Relaxed structures from a DFT study of the aqueous oxidation of the Ge-H bond of GeH2(SiH3)-H (a cluster model of SiGe) by H2O2; 3 further explicit waters, one-step oxidation

They can include metastable forms and fragments. Learned potentials proposed many of the starting structures.

The reactants' complex (1 Ge, 14 H, 5 O and 1 Si atoms, singlet), relaxed in B3LYP-D4 in a continuum of water:
21
pbc="F F F"
Si -2.75 1.067 -0.285
Ge -0.65 2.075 0.251
H -0.292 1.838 1.732
O -0.483 -1.374 -1.703
O -0.624 -2.523 -0.84
O -0.087 -1.487 1.587
O 2.314 -0.198 1.05
O 2.2 -1.091 -1.576
H -2.832 -0.317 0.245
H -2.956 1.035 -1.756
H -3.85 1.863 0.322
H -0.721 3.599 0.019
H 0.489 1.514 -0.619
H 2.22 0.766 1.113
H 0.506 -1.249 -1.736
H -0.492 -2.134 0.07
H -0.72 -0.82 1.893
H 3.085 -0.417 1.598
H 0.759 -0.998 1.463
H 2.56 -0.41 -2.163
H 2.325 -0.738 -0.665

The products' complex (1 Ge, 14 H, 5 O and 1 Si atoms, singlet), relaxed in B3LYP-D4 in a continuum of water:
21
pbc="F F F"
Si 0.975 -2.023 -0.406
Ge -0.555 -1.184 -2.05
H -0.683 1.074 -1.313
O -1.347 0.344 -1.416
O 0.461 2.35 -1.052
O -2.35 0.023 1.064
O 1.745 1.618 1.244
O -0.174 0.31 2.676
H 2.069 -1.046 -0.176
H 0.261 -2.267 0.872
H 1.562 -3.301 -0.887
H -1.756 -2.114 -2.299
H 0.127 -0.817 -3.385
H -2.022 0.163 0.135
H 1.119 2.38 -1.762
H -0.978 0.196 2.104
H -3.015 0.713 1.208
H 0.969 2.097 -0.238
H 2.42 0.961 1.014
H 1.07 1.114 1.768
H 0.103 -0.592 2.897
